Relaxed crystal structures

NaBiHgF6 (P3), relaxed in r2SCAN:
{"group": "P3", "cell": {"a": 6.052, "c": 3.697}, "sites": [["Na", "1a", 0, 0, 0], ["Bi", "1b", "1/3", "2/3", 0.3072], ["Hg", "1c", "2/3", "1/3", 0.7862], ["F", "3d", 0.087, 0.393, 0.7944], ["F", "3d", 0.3765, 0.3016, 0.2896]]}

NaCaScF6 (P-3), relaxed in r2SCAN:
{"group": "P-3", "cell": {"a": 5.871, "c": 6.713}, "sites": [["Na", "1a", 0, 0, 0], ["Na", "1b", 0, 0, 0.5], ["Sc", "2d", "1/3", "2/3", 0.1235], ["Ca", "2d", "1/3", "2/3", 0.6271], ["F", "6g", 0.3993, 0.315, 0.1075], ["F", "6g", 0.3936, 0.2943, 0.6472]]}

NaCaScF6 (P-6), relaxed in r2SCAN:
{"group": "P-6", "cell": {"a": 5.875, "c": 3.329}, "sites": [["Na", "1a", 0, 0, 0], ["Sc", "1d", "1/3", "2/3", 0.5], ["Ca", "1e", "2/3", "1/3", 0], ["F", "3j", 0.0995, 0.4171, 0], ["F", "3k", 0.3657, 0.3079, 0.5]]}

NaMgAlF6 (I-4), relaxed in r2SCAN:
{"group": "I-4", "cell": {"a": 5.238, "c": 7.557}, "sites": [["Al", "2a", 0, 0, 0], ["Mg", "2b", 0, 0, 0.5], ["Na", "2c", 0, 0.5, 0.25], ["F", "4e", 0, 0, 0.2391], ["F", "8g", 0.2872, 0.19, -0.006]]}

NaMgAlF6 (Cm), relaxed in r2SCAN:
{"group": "Im", "cell": {"a": 5.257, "b": 5.308, "c": 7.398, "beta": 89.85}, "sites": [["Al", "2a", 0, 0, 0], ["Mg", "2a", 0.0005, 0, 0.5007], ["Na", "2a", 0.5126, 0, 0.2513], ["F", "2a", 0.0792, 0, 0.2384], ["F", "2a", 0.9312, 0, 0.7619], ["F", "4b", 0.2334, 0.2439, 0.9626], ["F", "4b", 0.7577, 0.2357, 0.0389]]}

KNaMg2F6 (Fm-3m), relaxed in r2SCAN:
{"group": "Fm-3m", "cell": {"a": 7.874}, "sites": [["Na", "4a", 0, 0, 0], ["K", "4b", 0.5, 0.5, 0.5], ["Mg", "8c", 0.25, 0.25, 0.25], ["F", "24d", 0, 0.25, 0.25]]}

NaMgAlF6 (C2/m), relaxed in r2SCAN:
{"group": "C2/m", "cell": {"a": 7.425, "b": 7.534, "c": 7.477, "beta": 90.04}, "sites": [["Na", "4g", 0, 0.2451, 0], ["Al", "4i", 0.2501, 0, 0.2505], ["Mg", "4i", 0.7487, 0, 0.2683], ["F", "4i", 0.2068, 0, 0.0051], ["F", "4i", 0.2943, 0, 0.4804], ["F", "4i", 0.4895, 0, 0.1949], ["F", "4i", 0.0114, 0, 0.2781], ["F", "8j", 0.2504, 0.2396, 0.2295]]}

NaLi4F5 (I4/m), relaxed in r2SCAN:
{"group": "I4/m", "cell": {"a": 6.502, "c": 4.207}, "sites": [["Na", "2a", 0, 0, 0], ["Li", "8h", 0.1971, 0.3997, 0], ["F", "2b", 0, 0, 0.5], ["F", "8h", 0.3166, 0.1128, 0]]}
